Relaxed point defects in Cs2BrI (Fm-3m)

Each is one defect in a periodic cell, named by the atoms that it adds and removes. Nearby atoms may have rearranged, and its site needn't be the most stable one. Unless it was free, the lattice is the bulk crystal's, which may come from another functional.

Ba in place of one Cs atom (BaBr12Cs23I12, charge +1), loosely relaxed in r2SCAN+rVV10:
48
Lattice="0 8.8254 -8.8254 0 -8.8254 -8.8254 -13.2381 0 -4.4127" pbc="T T T"
Br -9.066 0.258 -17.91
I -13.163 0.058 -17.716
I -4.405 -0.009 -17.648
Cs -6.625 2.241 -15.462
Cs -11.069 -2.205 -15.441
Cs -6.539 -2.208 -15.448
Cs -2.171 -2.19 -15.415
Cs -2.299 2.207 -15.44
Cs -11.021 2.208 -15.347
I -8.778 -0.051 -13.289
I -13.174 -4.466 -13.187
I -4.417 -4.4 -13.232
Br -0.004 -4.408 -13.237
Br -13.232 0 -13.244
Br -4.385 -0.008 -13.234
Br -8.815 4.416 -13.248
I -4.394 4.427 -13.241
Br -12.989 -8.568 -12.989
Br -9.077 -4.669 -12.986
Cs -6.645 6.636 -11.063
Ba -11.028 -6.616 -11.036
Cs -6.518 -6.622 -11.039
Cs -2.192 -6.584 -11.019
Cs -6.622 -2.217 -11.004
Cs -2.169 -2.199 -11.036
Cs -11.026 -2.1 -11.035
Cs -11.028 2.205 -11.035
Cs -6.606 2.21 -11.027
Cs -2.2 2.178 -11.046
Cs -11.027 6.52 -11.036
Cs -2.278 6.619 -11.028
Br -12.974 -4.667 -9.085
I -8.88 -4.464 -8.884
I -0.029 4.457 -8.877
Br -4.406 -4.402 -8.826
Br -8.823 -0.001 -8.823
I -4.405 -0.012 -8.826
Br -4.409 4.417 -8.826
I -8.791 4.457 -8.777
Cs -2.195 -2.219 -6.651
Cs -11.03 2.208 -6.724
Cs -10.985 -2.208 -6.63
Cs -6.647 -2.201 -6.619
Cs -6.621 2.179 -6.609
Cs -2.214 2.212 -6.628
I -0.042 -0.051 -4.365
Br -4.429 -0.007 -4.419
I -8.898 0.06 -4.366

Ba in place of one Cs atom (BaBr12Cs23I12, charge -1, atomic moments summing to 0.5 μB), loosely relaxed in r2SCAN+rVV10:
48
Lattice="0 8.8254 -8.8254 0 -8.8254 -8.8254 -13.2381 0 -4.4127" pbc="T T T"
I -13.179 0.048 -17.698
I -4.393 -0.017 -17.657
Br -8.867 0.061 -17.702
Cs -6.632 -2.2 -15.455
Cs -6.62 2.224 -15.477
Cs -11.044 -2.203 -15.444
Cs -2.146 -2.151 -15.428
Cs -11.018 2.208 -15.427
Cs -2.187 2.218 -15.445
I -13.19 -4.448 -13.211
I -4.405 -4.387 -13.249
Br -0.017 -4.4 -13.244
I -8.796 -0.011 -13.244
Br -4.403 -0.008 -13.224
Br -8.804 4.418 -13.239
I -4.419 4.433 -13.233
Br -13.139 -8.707 -13.14
Br -8.925 -4.534 -13.137
Ba -11.024 -6.615 -11.118
Cs -2.165 2.198 -11.069
Cs -6.671 6.669 -11.053
Cs -6.628 -6.625 -11.037
Cs -2.193 -6.604 -11
Cs -6.658 -2.256 -11.009
Cs -11.029 -2.245 -11.029
Cs -2.118 -2.207 -11.03
Cs -11.028 2.206 -11.039
Cs -6.613 2.208 -11.03
Cs -2.179 6.62 -11.041
Cs -11.024 6.661 -11.036
Br -13.184 -4.475 -8.879
I -8.868 -4.461 -8.871
Br -4.409 -4.389 -8.826
Br -8.802 -0.009 -8.828
I -4.404 -0.015 -8.823
Br -0.012 -0.001 -8.828
I -8.798 4.419 -8.818
Br -4.41 4.412 -8.83
I -0.015 4.415 -8.834
Cs -2.162 -2.252 -6.636
Cs -11.011 -2.208 -6.627
Cs -6.699 -2.205 -6.617
Cs -11.039 2.206 -6.642
Cs -6.653 2.192 -6.587
Cs -2.205 2.21 -6.626
I -8.881 0.035 -4.38
Br -4.414 -0.007 -4.433
I -0.022 0.004 -4.413

Ba in place of one Cs atom (BaBr12Cs23I12, atomic moments summing to 0.3 μB), relaxed in r2SCAN+rVV10:
48
Lattice="0 8.8254 -8.8254 0 -8.8254 -8.8254 -13.2381 0 -4.4127" pbc="T T T"
Br -8.961 0.133 -17.819
I -13.177 0.039 -17.716
I -4.411 0.003 -17.657
Cs -6.611 -2.204 -15.457
Cs -6.618 2.237 -15.47
Cs -11.059 -2.206 -15.435
Cs -2.176 -2.181 -15.432
Cs -11.018 2.205 -15.445
Cs -2.242 2.202 -15.444
I -4.435 -4.405 -13.251
I -8.794 -0.016 -13.267
I -13.191 -4.459 -13.192
Br -0.024 -4.396 -13.238
Br -4.394 -0.006 -13.235
Br -8.795 4.431 -13.24
I -4.392 4.425 -13.241
Br -13.095 -8.693 -13.065
Br -8.981 -4.548 -13.066
Cs -2.166 2.188 -11.062
Cs -6.652 6.643 -11.054
Ba -11.029 -6.621 -11.032
Cs -6.582 -6.618 -11.039
Cs -2.197 -6.593 -11.013
Cs -6.633 -2.226 -11.012
Cs -2.152 -2.203 -11.037
Cs -11.023 -2.147 -11.033
Cs -11.025 2.202 -11.034
Cs -6.601 2.214 -11.027
Cs -11.031 6.557 -11.031
Cs -2.207 6.624 -11.032
Br -13.081 -4.551 -8.996
I -8.868 -4.453 -8.885
I -0.011 4.427 -8.853
Br -4.407 -4.39 -8.83
Br -8.805 -0.016 -8.824
I -4.4 0 -8.828
Br -0.001 -0.014 -8.829
I -8.809 4.433 -8.785
Br -4.408 4.42 -8.832
Cs -10.995 -2.207 -6.624
Cs -6.662 -2.201 -6.62
Cs -2.173 -2.227 -6.641
Cs -11.04 2.205 -6.62
Cs -6.648 2.182 -6.595
Cs -2.207 2.214 -6.627
I -8.886 0.043 -4.354
Br -4.427 -0.009 -4.426
I -0.004 -0.013 -4.395
